Relaxed point defects in Al2SbP (I-42d)

Each is one defect in a periodic cell, named by the atoms that it adds and removes. Nearby atoms may have rearranged, and its site needn't be the most stable one. Unless it was free, the lattice is the bulk crystal's, which may come from another functional.

One P vacancy (Al24P11Sb12, charge +3), relaxed in r2SCAN+rVV10:
47
Lattice="2.9071 -8.7213 -5.7703 2.9071 8.7213 -5.7703 8.7213 -2.9071 5.7703" pbc="T T T"
Sb 5.717 -2.919 -8.72
Al 7.566 -1.522 -7.624
Al 4.017 1.548 -7.608
Al 4.38 -4.628 -7.205
P 5.824 -5.816 -5.77
Sb 8.739 2.85 -5.784
Sb 8.638 -2.868 -5.713
Sb 2.889 2.908 -5.726
Al 4.594 -7.305 -4.405
Al 12.841 -4.32 -4.412
Al 10.381 -1.408 -4.408
Al 4.598 4.394 -4.358
Al 7.015 -4.407 -4.297
Al 4.281 -1.782 -3.951
Al 7.335 1.766 -3.916
P 5.902 -8.68 -2.983
P 11.524 -2.946 -2.978
Sb 2.982 -5.809 -2.941
Sb 8.734 -5.811 -2.876
P 5.841 -3.003 -2.777
Sb 8.745 -0.077 -2.821
Sb 2.911 0.078 -2.846
P 5.761 3.021 -2.797
Al 10.189 -9.945 -1.485
Al 7.313 -7.516 -1.452
Al 1.441 -1.699 -1.459
Al 4.336 -4.188 -1.355
Al 10.131 -4.116 -1.429
Al 7.257 -1.704 -1.37
Al 4.403 1.688 -1.377
Al 10.18 1.714 -1.426
Al 7.266 4.218 -1.378
Sb 11.637 -5.812 -0.063
P 8.753 -8.73 -0.031
P 2.904 -2.892 -0.012
P 8.71 -2.932 0.034
Sb 5.872 0.022 0.007
P 8.703 2.921 -0.012
Al 9.949 -7.264 1.409
Al 4.204 -1.463 1.381
Al 9.911 -1.468 1.445
Al 7.489 -4.381 1.467
Al 7.521 1.478 1.463
P 8.732 -5.843 2.868
Sb 5.817 -2.908 2.882
P 8.739 0.01 2.877
Sb 8.724 -2.906 5.718

One P vacancy (Al24P11Sb12, charge -3), loosely relaxed in r2SCAN+rVV10:
47
Lattice="2.9071 -8.7213 -5.7703 2.9071 8.7213 -5.7703 8.7213 -2.9071 5.7703" pbc="T T T"
Sb 5.888 -2.829 -8.608
Sb 5.765 2.78 -8.529
Al 4.357 -4.483 -7.201
Al 7.053 -0.694 -7.07
Al 4.637 0.595 -6.953
Sb 8.617 -2.77 -5.875
P 5.811 -5.759 -5.774
Sb 14.529 -2.903 -5.763
P 11.624 0.002 -5.769
Sb 3.033 2.757 -5.801
P 5.822 5.778 -5.768
Sb 8.645 2.838 -5.724
Sb 2.963 -2.84 -5.648
Al 4.726 -0.92 -4.551
Al 6.837 0.974 -4.567
Al 4.594 -7.217 -4.316
Al 12.849 -4.403 -4.317
Al 7.017 -4.242 -4.343
Al 10.401 -1.506 -4.333
Al 4.577 4.314 -4.29
P 5.747 -2.776 -2.96
P 5.861 2.804 -2.951
P 5.842 -8.706 -2.931
Sb 8.694 -5.752 -2.9
P 11.647 -2.942 -2.898
Sb 8.755 -0.007 -2.901
P 11.635 2.871 -2.87
Sb 2.851 0.014 -2.843
Al 7.254 -7.461 -1.455
Al 4.388 -4.142 -1.501
Al 7.282 -1.7 -1.485
Al 4.346 1.72 -1.466
Al 7.194 4.128 -1.482
Al 10.175 -9.937 -1.443
Al 10.214 -4.151 -1.422
Al 1.45 -1.695 -1.418
Al 10.222 1.594 -1.415
P 8.724 -2.91 0.011
Sb 5.815 0 -0.034
P 8.713 2.895 -0.028
Al 7.485 -4.413 1.418
Al 4.141 -1.456 1.423
Al 7.455 1.483 1.434
Al 10.005 -7.319 1.48
Al 9.95 -1.414 1.459
Sb 5.825 -2.918 2.879
P 8.704 0.06 2.892

One P vacancy (Al24P11Sb12, charge +1), relaxed in r2SCAN+rVV10:
47
Lattice="2.9071 -8.7213 -5.7703 2.9071 8.7213 -5.7703 8.7213 -2.9071 5.7703" pbc="T T T"
Sb 5.791 -2.904 -8.67
Al 4.37 -4.588 -7.209
Al 7.211 -1.185 -7.247
Al 4.466 1.161 -7.212
P 5.828 -5.792 -5.764
Sb 2.987 -2.856 -5.752
Sb 8.696 -2.85 -5.765
Sb 2.939 2.848 -5.784
Sb 8.638 2.846 -5.782
Al 4.603 -7.264 -4.355
Al 12.856 -4.352 -4.361
Al 7.057 -4.346 -4.314
Al 10.439 -1.429 -4.32
Al 4.673 -1.34 -4.315
Al 6.935 1.348 -4.337
Al 4.582 4.357 -4.345
P 5.805 -8.701 -2.882
Sb 2.943 -5.822 -2.891
Sb 8.729 -5.805 -2.874
P 5.829 -2.883 -2.887
P 11.652 -2.923 -2.865
Sb 2.914 0.026 -2.878
Sb 8.701 -0.038 -2.885
P 5.777 2.892 -2.901
P 11.62 2.895 -2.902
Sb 8.712 5.82 -2.886
Al 10.182 -9.94 -1.461
Al 4.346 -4.109 -1.453
Al 1.448 -1.69 -1.463
Al 10.165 1.672 -1.469
Al 7.258 4.13 -1.476
Al 7.269 -7.484 -1.441
Al 10.18 -4.141 -1.425
Al 7.264 -1.695 -1.404
Al 4.358 1.687 -1.415
P 8.747 -8.698 -0.01
P 2.891 -2.899 -0.008
P 8.704 -2.946 0.019
Sb 5.807 -0.002 0.018
P 8.706 2.902 -0.009
Al 7.44 -4.393 1.445
Al 9.935 -1.468 1.445
Al 7.486 1.456 1.449
Al 9.973 -7.255 1.451
Al 4.116 -1.459 1.45
P 8.732 0.013 2.877
Sb 8.731 -2.897 5.738

One P vacancy (Al24P11Sb12, charge -1), relaxed in r2SCAN+rVV10:
47
Lattice="2.9071 -8.7213 -5.7703 2.9071 8.7213 -5.7703 8.7213 -2.9071 5.7703" pbc="T T T"
Sb 5.815 -2.954 -8.78
Al 6.887 -0.924 -7.391
Al 4.708 0.891 -7.39
Al 4.379 -4.501 -7.204
Sb 8.56 -2.678 -5.878
Sb 3.077 2.65 -5.855
P 5.795 5.769 -5.772
P 5.836 -5.721 -5.748
Sb 3.141 -2.676 -5.692
Sb 8.5 2.691 -5.687
Al 4.606 -7.211 -4.38
Al 12.819 -4.4 -4.391
Al 10.409 -1.406 -4.395
Al 4.592 4.251 -4.364
Al 7.073 -4.242 -4.308
Al 4.917 -1.068 -4.158
Al 6.728 1.054 -4.17
P 11.62 -2.915 -2.98
P 5.784 -8.7 -2.948
Sb 2.914 -5.781 -2.95
Sb 8.724 -5.76 -2.864
P 11.622 2.874 -2.882
Sb 8.695 5.817 -2.884
P 5.827 -2.888 -2.798
Sb 8.763 -0.061 -2.819
Sb 2.885 0.013 -2.783
P 5.8 2.873 -2.845
Al 10.182 -9.927 -1.476
Al 7.211 -7.466 -1.467
Al 4.362 -4.182 -1.421
Al 10.232 -4.105 -1.422
Al 1.429 -1.7 -1.423
Al 7.316 -1.729 -1.362
Al 10.248 1.571 -1.417
Al 4.335 1.72 -1.382
Al 7.192 4.185 -1.43
P 8.695 2.87 -0.052
Sb 11.612 -11.614 -0.016
P 8.76 -8.635 -0.049
Sb 5.813 -0.007 0.013
P 8.708 -2.998 0.082
Al 10.046 -7.155 1.385
Al 4.102 -1.466 1.427
Al 7.376 -4.48 1.454
Al 9.98 -1.483 1.467
Al 7.475 1.466 1.458
P 8.752 0.036 2.883

One P vacancy (Al24P11Sb12, charge -2, atomic moments summing to 0.3 μB), relaxed in r2SCAN+rVV10:
47
Lattice="2.9071 -8.7213 -5.7703 2.9071 8.7213 -5.7703 8.7213 -2.9071 5.7703" pbc="T T T"
Sb 5.836 -2.904 -8.706
Sb 5.782 2.84 -8.608
Al 6.962 -0.862 -7.282
Al 4.356 -4.5 -7.197
Al 4.715 0.727 -7.14
Sb 8.582 -2.72 -5.862
P 5.816 -5.743 -5.756
Sb 3.065 2.696 -5.827
P 5.814 5.769 -5.779
Sb 3.043 -2.771 -5.661
Sb 8.571 2.773 -5.71
Al 12.831 -4.391 -4.359
Al 10.409 -1.454 -4.351
Al 4.848 -0.973 -4.39
Al 4.591 -7.219 -4.346
Al 7.036 -4.245 -4.32
Al 6.769 1.083 -4.318
Al 4.584 4.289 -4.335
P 5.815 -8.714 -2.951
Sb 8.699 -5.759 -2.87
P 11.648 -2.925 -2.923
P 5.784 -2.809 -2.894
Sb 8.76 -0.024 -2.853
P 5.821 2.862 -2.878
P 11.632 2.867 -2.877
Sb 8.715 5.807 -2.894
Sb 2.881 0.012 -2.825
Al 10.178 -9.935 -1.466
Al 7.221 -7.477 -1.455
Al 4.378 -4.155 -1.479
Al 10.23 -4.133 -1.417
Al 1.451 -1.7 -1.433
Al 7.3 -1.711 -1.425
Al 10.238 1.59 -1.408
Al 4.332 1.721 -1.418
Al 7.193 4.174 -1.448
P 8.733 -8.689 -0.027
P 8.719 -2.952 0.044
Sb 5.815 0.001 -0.012
P 8.697 2.893 -0.035
Al 10.02 -7.255 1.432
Al 7.439 -4.451 1.432
Al 4.129 -1.466 1.413
Al 7.458 1.481 1.449
Al 9.968 -1.449 1.462
P 8.725 0.048 2.882
Sb 8.715 -2.903 5.754

One Sb vacancy (Al24P12Sb11, charge +3), relaxed in r2SCAN+rVV10:
47
Lattice="2.9071 -8.7213 -5.7703 2.9071 8.7213 -5.7703 8.7213 -2.9071 5.7703" pbc="T T T"
Sb 5.865 -2.87 -8.687
P 8.739 -0.031 -8.659
Sb 5.772 2.867 -8.668
Al 4.342 -4.523 -7.21
Al 7.243 -1.186 -7.182
Al 4.36 1.189 -7.179
P 5.829 -5.775 -5.827
Sb 8.702 -2.895 -5.796
Sb 8.729 2.892 -5.753
P 5.801 0.004 -5.737
P 11.621 -0.005 -5.74
P 5.843 5.77 -5.726
Al 7.04 -4.317 -4.331
Al 10.358 -1.471 -4.341
Al 4.563 -1.439 -4.302
Al 7.048 1.447 -4.311
Al 4.573 4.303 -4.337
Al 4.89 -6.975 -4.078
Al 12.569 -4.643 -4.085
Sb 8.718 -5.803 -2.901
P 5.792 -2.901 -2.888
P 11.619 -2.886 -2.897
Sb 8.725 -0.006 -2.887
P 5.814 2.9 -2.889
P 11.627 2.885 -2.89
Sb 8.758 5.754 -2.87
Sb 2.862 0.062 -2.846
Al 9.909 -9.67 -1.715
Al 1.742 -1.959 -1.681
Al 7.264 -1.684 -1.466
Al 7.272 -7.478 -1.439
Al 4.395 -4.171 -1.449
Al 10.152 -4.119 -1.448
Al 10.2 1.629 -1.446
Al 4.399 1.681 -1.428
Al 7.219 4.143 -1.44
P 8.717 2.895 -0.068
Sb 11.618 -5.773 -0.006
P 8.708 -2.9 -0.023
Sb 5.826 -0.009 -0.019
Sb 11.625 -0.028 -0.003
Al 9.974 -7.251 1.406
Al 7.534 -4.363 1.408
Al 4.186 -1.451 1.431
Al 9.916 -1.46 1.41
Al 7.476 1.462 1.41
P 8.746 0.032 2.866

One Sb vacancy (Al24P12Sb11, charge -3), loosely relaxed in r2SCAN+rVV10:
47
Lattice="2.9071 -8.7213 -5.7703 2.9071 8.7213 -5.7703 8.7213 -2.9071 5.7703" pbc="T T T"
Sb 5.751 -2.781 -8.836
Al 4.385 -4.524 -7.32
Al 7.252 -1.221 -7.3
Al 4.35 1.221 -7.3
P 5.792 -5.781 -5.848
Sb 8.712 -2.908 -5.826
P 5.779 -0.019 -5.783
P 5.836 5.81 -5.729
Al 4.22 -7.53 -5.024
Al 13.194 -4.058 -4.994
Al 7.029 -4.38 -4.367
Al 7.042 1.434 -4.364
Al 10.414 -1.456 -4.342
Al 4.519 -1.438 -4.282
Al 4.585 4.371 -4.318
P 5.701 -8.671 -3.027
Sb 2.954 -5.909 -3.027
P 11.729 -2.953 -3.047
Sb 8.724 -5.817 -2.891
P 5.807 -2.921 -2.888
Sb 8.708 -0.027 -2.888
P 5.823 2.885 -2.905
Sb 2.807 -0.062 -2.735
Al 7.224 -7.541 -1.499
Al 4.308 -4.177 -1.477
Al 10.243 -4.097 -1.517
Al 4.348 1.68 -1.46
Al 10.171 1.689 -1.458
Al 7.31 4.102 -1.466
Al 7.254 -1.691 -1.407
Al 10.465 -10.228 -0.776
Al 1.186 -1.354 -0.78
P 8.715 -8.681 0.033
Sb 5.836 -5.804 0.003
Sb 11.619 -5.813 -0.017
P 8.752 -2.917 0.002
Sb 5.805 -0.002 0.039
Sb 11.632 -0.028 -0.012
P 8.735 2.886 0.004
Al 9.908 -7.209 1.532
Al 7.523 -4.356 1.518
Al 4.163 -1.496 1.546
Al 9.957 -1.45 1.516
Al 7.548 1.408 1.503
P 8.781 -5.694 3.05
P 8.688 -0.097 3.014
Sb 5.956 -2.847 3.053

One Sb vacancy (Al24P12Sb11, charge +1), relaxed in r2SCAN+rVV10:
47
Lattice="2.9071 -8.7213 -5.7703 2.9071 8.7213 -5.7703 8.7213 -2.9071 5.7703" pbc="T T T"
Sb 5.839 -2.874 -8.696
P 8.669 -0.02 -8.712
Sb 5.791 2.862 -8.703
Al 4.35 -4.556 -7.242
Al 7.253 -1.221 -7.199
Al 4.358 1.217 -7.212
P 5.779 -5.835 -5.817
Sb 8.702 -2.924 -5.781
P 5.789 -0.007 -5.75
Sb 2.91 2.901 -5.778
P 11.629 0.012 -5.748
P 5.804 5.831 -5.741
Al 4.511 -7.32 -4.441
Al 12.933 -4.342 -4.411
Al 7.009 -4.381 -4.332
Al 4.551 -1.46 -4.299
Al 10.381 -1.458 -4.336
Al 7.049 1.444 -4.332
Al 4.594 4.343 -4.326
P 11.688 -2.902 -2.963
Sb 8.722 -5.809 -2.904
P 5.804 -2.911 -2.889
Sb 8.727 -0.004 -2.886
P 5.826 2.9 -2.892
Sb 2.869 0.018 -2.831
Sb 8.77 5.791 -2.842
Al 7.252 -7.493 -1.499
Al 4.344 -4.143 -1.476
Al 10.21 -4.135 -1.495
Al 4.378 1.682 -1.45
Al 10.184 1.672 -1.454
Al 10.176 -9.956 -1.39
Al 7.275 -1.688 -1.448
Al 7.261 4.124 -1.438
Al 1.403 -1.569 -1.297
Sb 5.815 -5.814 -0.007
Sb 11.623 -5.806 -0.011
P 8.751 -2.915 -0.034
Sb 5.835 0.004 -0.006
P 8.753 2.915 -0.012
Al 7.524 -4.359 1.427
Al 9.956 -1.463 1.432
Al 9.947 -7.219 1.472
Al 4.178 -1.453 1.46
Al 7.507 1.449 1.466
P 8.731 -0.045 2.919
P 8.738 -5.744 2.959

One Sb vacancy (Al24P12Sb11, charge -1), relaxed in r2SCAN+rVV10:
47
Lattice="2.9071 -8.7213 -5.7703 2.9071 8.7213 -5.7703 8.7213 -2.9071 5.7703" pbc="T T T"
Sb 5.706 -2.698 -8.891
Al 4.346 -4.54 -7.334
Al 7.235 -1.232 -7.286
Al 4.342 1.24 -7.267
P 5.797 -5.809 -5.877
Sb 8.691 -2.909 -5.813
P 5.799 0.003 -5.803
P 11.614 0.039 -5.666
Al 4.589 -7.698 -4.831
Al 12.821 -3.918 -4.745
Al 7.039 -4.414 -4.371
Al 4.599 -1.479 -4.351
Al 7.021 1.471 -4.362
Al 4.545 4.431 -4.356
Al 10.309 -1.399 -4.291
Sb 2.989 -6.018 -3.095
P 5.81 -8.752 -2.954
Sb 8.725 -5.835 -2.883
P 5.835 -2.938 -2.914
P 11.577 -2.874 -2.922
Sb 2.964 0.013 -2.9
P 5.796 2.953 -2.944
Sb 8.671 0.063 -2.843
Sb 8.765 5.779 -2.821
Al 7.273 -7.537 -1.465
Al 4.367 -4.243 -1.548
Al 10.173 -4.129 -1.452
Al 4.395 1.718 -1.495
Al 7.254 4.091 -1.45
Al 7.253 -1.685 -1.421
Al 10.185 1.76 -1.421
Al 1.576 -1.241 -1.019
Al 10.116 -10.373 -0.92
Sb 5.86 -5.826 0.009
Sb 11.623 -5.822 -0.014
P 2.964 -2.935 -0.027
P 8.725 -2.908 0.015
Sb 5.811 0.013 0.012
Sb 11.611 0.009 -0.011
P 8.7 2.914 0.047
Al 7.55 -4.374 1.511
Al 4.19 -1.515 1.473
Al 9.943 -1.451 1.496
Al 9.975 -7.205 1.578
Al 7.527 1.359 1.558
P 8.839 -5.626 3.109
P 8.653 -0.206 3.092

One Sb vacancy (Al24P12Sb11, charge +2, atomic moments summing to 0.2 μB), relaxed in r2SCAN+rVV10:
47
Lattice="2.9071 -8.7213 -5.7703 2.9071 8.7213 -5.7703 8.7213 -2.9071 5.7703" pbc="T T T"
Sb 5.858 -2.874 -8.688
P 8.72 -0.027 -8.679
Sb 5.773 2.869 -8.678
Al 4.345 -4.54 -7.228
Al 7.252 -1.201 -7.19
Al 4.357 1.199 -7.192
P 5.823 -5.788 -5.824
Sb 8.714 -2.903 -5.79
Sb 8.722 2.899 -5.772
P 5.798 -0.003 -5.747
P 11.627 0.001 -5.749
P 5.821 5.796 -5.745
Al 7.038 -4.336 -4.328
Al 10.375 -1.46 -4.338
Al 4.557 -1.448 -4.303
Al 7.049 1.446 -4.324
Al 4.586 4.324 -4.335
Al 4.756 -7.093 -4.207
Al 12.729 -4.508 -4.234
Sb 8.72 -5.806 -2.901
P 5.796 -2.903 -2.89
P 11.643 -2.897 -2.92
Sb 8.723 -0.007 -2.889
P 5.82 2.899 -2.894
P 11.629 2.918 -2.867
Sb 8.758 5.766 -2.865
Sb 2.866 0.043 -2.849
Al 10.055 -9.833 -1.547
Al 7.271 -7.484 -1.461
Al 4.368 -4.154 -1.465
Al 10.172 -4.13 -1.462
Al 1.55 -1.762 -1.493
Al 7.267 -1.686 -1.457
Al 10.188 1.649 -1.455
Al 4.39 1.678 -1.443
Al 7.239 4.133 -1.444
Sb 11.623 -5.793 -0.009
P 8.724 -2.907 -0.023
Sb 5.821 -0.008 -0.013
Sb 11.628 -0.013 -0.007
P 8.721 2.893 -0.044
Al 9.959 -7.239 1.43
Al 7.523 -4.365 1.414
Al 4.178 -1.461 1.439
Al 9.932 -1.456 1.419
Al 7.482 1.451 1.438
P 8.734 -0.002 2.89

One Sb vacancy (Al24P12Sb11, charge -2, atomic moments summing to 0.3 μB), relaxed in r2SCAN+rVV10:
47
Lattice="2.9071 -8.7213 -5.7703 2.9071 8.7213 -5.7703 8.7213 -2.9071 5.7703" pbc="T T T"
Sb 5.722 -2.724 -8.876
Al 4.365 -4.531 -7.348
Al 7.246 -1.218 -7.307
Al 4.341 1.233 -7.275
P 5.785 -5.804 -5.88
Sb 8.69 -2.905 -5.818
P 5.794 -0.007 -5.801
P 11.623 0.017 -5.693
Al 4.352 -7.629 -4.974
Al 12.901 -3.964 -4.777
Al 7.027 -4.415 -4.378
Al 7.026 1.463 -4.366
Al 4.563 4.418 -4.35
Al 4.574 -1.47 -4.334
Al 10.344 -1.421 -4.306
Sb 2.965 -5.973 -3.06
P 5.735 -8.7 -3.026
Sb 8.724 -5.838 -2.895
P 5.825 -2.941 -2.908
P 11.604 -2.908 -2.939
Sb 2.916 -0.012 -2.856
Sb 8.679 0.035 -2.859
P 5.808 2.939 -2.933
Al 7.253 -7.559 -1.495
Al 4.354 -4.23 -1.515
Al 10.178 -4.131 -1.457
Al 4.382 1.705 -1.484
Al 7.281 4.115 -1.463
Al 7.249 -1.689 -1.418
Al 10.179 1.74 -1.431
Al 1.467 -1.307 -0.973
Al 10.354 -10.356 -0.749
Sb 5.868 -5.827 0.01
Sb 11.62 -5.83 -0.015
P 2.986 -2.927 0.008
P 8.726 -2.909 0.016
Sb 5.811 0.007 0.021
Sb 11.624 -0.001 -0.016
P 8.702 2.906 0.026
Al 7.531 -4.352 1.529
Al 4.198 -1.5 1.523
Al 9.948 -1.436 1.496
Al 7.548 1.376 1.525
Al 9.938 -7.216 1.557
Sb 5.937 -2.87 3.042
P 8.675 -0.151 3.044
P 8.82 -5.656 3.084

One Sb vacancy (Al24P12Sb11, charge -4, atomic moments summing to 0.3 μB), loosely relaxed in r2SCAN+rVV10:
47
Lattice="2.9071 -8.7213 -5.7703 2.9071 8.7213 -5.7703 8.7213 -2.9071 5.7703" pbc="T T T"
Sb 5.764 -2.776 -8.829
Al 4.383 -4.533 -7.334
Al 7.275 -1.231 -7.278
Al 4.347 1.223 -7.298
P 5.751 -5.816 -5.839
Sb 8.705 -2.928 -5.788
P 5.778 -0.02 -5.778
Sb 2.921 2.892 -5.789
P 11.659 -0.019 -5.739
Al 4.136 -7.61 -5.015
Al 13.286 -3.969 -4.98
Al 7.002 -4.417 -4.361
Al 7.04 1.436 -4.357
Al 10.428 -1.473 -4.32
Al 4.509 -1.439 -4.28
Al 4.594 4.391 -4.324
P 5.737 -8.675 -2.968
Sb 2.962 -5.921 -3.033
P 11.702 -2.966 -2.994
Sb 8.722 -5.827 -2.885
P 5.795 -2.929 -2.885
Sb 8.712 -0.021 -2.88
P 5.823 2.896 -2.903
Sb 2.799 -0.05 -2.747
Al 7.263 -7.589 -1.468
Al 4.29 -4.181 -1.47
Al 10.213 -4.087 -1.487
Al 4.332 1.691 -1.461
Al 10.183 1.713 -1.463
Al 7.318 4.123 -1.464
Al 7.236 -1.683 -1.406
Al 10.528 -10.291 -0.805
Al 1.129 -1.318 -0.811
Sb 5.838 -5.821 -0.009
Sb 11.614 -5.822 -0.018
P 2.916 -2.883 0.027
P 8.719 -2.91 0.016
Sb 5.802 0.024 0.04
P 8.779 2.952 -0.006
Al 9.909 -7.244 1.515
Al 7.506 -4.371 1.515
Al 4.159 -1.484 1.549
Al 9.951 -1.426 1.499
Al 7.581 1.463 1.457
P 8.787 -5.724 2.996
Sb 5.954 -2.842 3.038
P 8.679 -0.054 2.954

One Al vacancy (Al23P12Sb12, charge -3), relaxed in r2SCAN+rVV10:
47
Lattice="2.9071 -8.7213 -5.7703 2.9071 8.7213 -5.7703 8.7213 -2.9071 5.7703" pbc="T T T"
Sb 5.793 -2.858 -8.682
P 8.669 0.049 -8.654
Al 4.433 1.304 -7.296
Al 4.435 -4.599 -7.207
Al 7.351 -1.223 -7.237
P 5.745 -5.877 -5.776
P 5.82 -0.007 -5.801
Sb 2.912 2.893 -5.774
Sb 8.708 -2.944 -5.715
Sb 3.077 -8.549 -5.559
Al 6.965 -4.456 -4.383
Al 12.908 -4.282 -4.44
Al 7.052 1.461 -4.368
Al 10.431 -1.465 -4.338
Al 4.576 -1.449 -4.344
Al 4.582 4.394 -4.33
Sb 3.063 -5.937 -3.073
Sb 8.682 -5.847 -2.87
P 5.792 -2.937 -2.903
P 11.646 -2.915 -2.887
Sb 2.902 -0.008 -2.864
Sb 8.718 -0.01 -2.895
P 5.827 2.906 -2.913
Al 7.241 -7.607 -1.451
Al 4.249 -4.185 -1.509
Al 10.179 -4.155 -1.461
Al 10.241 -10.022 -1.354
Al 7.225 -1.685 -1.448
Al 10.172 1.686 -1.44
Al 4.315 1.761 -1.425
Al 7.268 4.148 -1.45
Al 1.359 -1.599 -1.342
Sb 5.82 -5.811 -0.055
P 8.761 -8.714 0.031
Sb 11.618 -5.84 0.002
P 2.903 -2.883 -0.001
P 8.71 -2.913 -0.013
Sb 5.766 0 0
P 8.703 2.896 0.002
Al 7.467 -4.37 1.444
Al 9.941 -1.454 1.458
Al 4.062 -1.403 1.526
Al 7.473 1.435 1.452
Al 9.996 -7.312 1.558
P 8.711 -5.791 2.897
Sb 5.823 -2.88 2.881
P 8.715 -0.001 2.903

One Al vacancy (Al23P12Sb12, charge -2, atomic moments summing to 0.4 μB), relaxed in r2SCAN+rVV10:
47
Lattice="2.9071 -8.7213 -5.7703 2.9071 8.7213 -5.7703 8.7213 -2.9071 5.7703" pbc="T T T"
Sb 5.807 -2.854 -8.688
P 8.651 0.04 -8.675
Al 4.384 1.207 -7.252
Al 4.446 -4.595 -7.221
Al 7.355 -1.231 -7.233
P 5.727 -5.879 -5.771
P 5.821 -0.032 -5.781
Sb 2.932 2.899 -5.783
Sb 8.714 -2.947 -5.722
Sb 3.013 -8.47 -5.531
Al 6.976 -4.462 -4.4
Al 12.886 -4.285 -4.398
Al 7.038 1.454 -4.35
Al 4.567 -1.467 -4.33
Al 10.414 -1.466 -4.334
Al 4.593 4.394 -4.33
Sb 2.962 -6.006 -3.065
Sb 8.676 -5.858 -2.884
P 5.808 -2.947 -2.915
P 11.603 -2.936 -2.875
Sb 2.914 0.02 -2.865
Sb 8.719 -0.006 -2.889
P 5.829 2.916 -2.905
Al 7.222 -7.604 -1.476
Al 4.327 -4.225 -1.529
Al 10.144 -4.175 -1.453
Al 10.218 -9.949 -1.382
Al 7.226 -1.684 -1.445
Al 10.185 1.684 -1.442
Al 4.319 1.776 -1.414
Al 7.278 4.155 -1.45
Al 1.43 -1.554 -1.31
P 8.723 -8.7 0.022
Sb 5.832 -5.834 -0.028
Sb 11.624 -5.842 -0.014
P 2.929 -2.909 -0.023
P 8.706 -2.912 -0.01
Sb 5.775 0.012 -0.009
P 8.726 2.911 -0.006
Al 9.946 -1.453 1.444
Al 7.484 1.449 1.439
Al 9.973 -7.287 1.503
Al 7.488 -4.368 1.455
Al 4.086 -1.406 1.509
P 8.754 -5.765 2.943
Sb 5.845 -2.88 2.891
P 8.733 0.016 2.882

One interstitial P atom (Al24P13Sb12, charge +1), loosely relaxed in r2SCAN+rVV10:
49
Lattice="2.9071 -8.7213 -5.7703 2.9071 8.7213 -5.7703 8.7213 -2.9071 5.7703" pbc="T T T"
Sb 5.848 -2.943 -8.672
P 8.639 -0.024 -8.653
Al 4.325 -4.566 -7.264
Al 7.244 -1.279 -7.186
Al 4.382 1.208 -7.236
P 5.724 -5.739 -5.763
P 5.825 0.003 -5.777
P 11.615 -0.006 -5.784
Sb 2.942 2.879 -5.8
Sb 8.674 2.94 -5.755
P 5.772 5.809 -5.776
Sb 8.717 -2.937 -5.723
P 8.85 -6.403 -5.074
Al 4.561 -7.228 -4.328
Al 12.992 -4.314 -4.345
Al 6.834 -4.197 -4.295
Al 10.413 -1.467 -4.334
Al 4.499 -1.342 -4.341
Al 7.027 1.454 -4.319
Al 4.608 4.317 -4.327
Sb 2.9 -5.788 -2.89
P 11.654 -2.931 -2.935
Sb 2.873 0.11 -2.885
Sb 8.787 0.06 -2.915
P 5.836 2.884 -2.852
P 5.705 -2.718 -2.834
Sb 8.673 5.747 -2.844
Sb 8.327 -5.7 -2.709
Al 10.407 1.686 -1.588
Al 10.101 -9.957 -1.487
Al 10.188 -4.135 -1.507
Al 1.478 -1.629 -1.471
Al 7.361 -1.612 -1.486
Al 7.117 -7.602 -1.351
Al 4.333 -4.091 -1.444
Al 4.324 1.771 -1.384
Al 7.259 4.017 -1.319
P 9.073 2.966 -0.168
Sb 11.635 -5.784 -0.065
P 8.715 -2.912 -0.055
Sb 0.03 0.072 -0.058
Sb 5.642 -0.135 -0.003
Al 7.98 1.42 1.162
Al 10 -7.258 1.365
Al 7.482 -4.335 1.423
Al 9.924 -1.439 1.395
Al 4.035 -1.556 1.55
P 8.84 -5.753 2.763
P 8.675 -0.004 2.852

One interstitial P atom (Al24P13Sb12, charge +3), relaxed in r2SCAN+rVV10:
49
Lattice="2.9071 -8.7213 -5.7703 2.9071 8.7213 -5.7703 8.7213 -2.9071 5.7703" pbc="T T T"
Sb 5.802 -2.97 -8.689
P 8.666 -0.065 -8.645
Al 7.166 -1.265 -7.251
Al 4.378 -4.576 -7.189
Al 4.391 1.247 -7.233
Sb 8.732 -2.892 -5.753
P 5.809 -0.003 -5.786
Sb 2.909 8.693 -5.761
P 5.832 -5.797 -5.693
P 8.724 -5.776 -5.527
Al 4.534 -1.397 -4.351
Al 7.089 1.436 -4.399
Al 4.602 4.348 -4.361
Al 4.561 -7.305 -4.298
Al 12.867 -4.363 -4.309
Al 6.9 -4.207 -4.262
Al 10.456 -1.438 -4.304
Sb 2.91 -5.787 -2.917
P 11.669 -2.891 -2.902
Sb 2.869 0.005 -2.879
Sb 8.741 0.011 -2.927
P 5.876 2.899 -2.935
Sb 8.657 -5.791 -2.844
P 5.739 -2.79 -2.832
Al 4.335 -4.127 -1.45
Al 7.322 -1.64 -1.475
Al 4.355 1.678 -1.519
Al 10.185 1.666 -1.479
Al 7.344 4.16 -1.548
Al 10.188 -9.979 -1.405
Al 7.184 -7.614 -1.428
Al 10.234 -4.049 -1.45
Al 1.442 -1.691 -1.435
Sb 5.857 -5.786 -0.065
P 8.724 -8.728 -0.024
Sb 11.596 -5.818 -0.013
P 2.904 -2.91 -0.013
P 8.724 -2.891 -0.026
Sb 5.799 -0.023 0.043
Sb 11.638 0.006 -0.026
P 8.694 2.868 0.04
Al 9.919 -7.261 1.441
Al 7.525 -4.365 1.41
Al 9.971 -1.448 1.414
Al 4.078 -1.493 1.469
Al 7.588 1.328 1.51
Sb 5.872 -2.869 2.834
P 8.715 -5.795 2.877
P 8.773 -0.064 2.954
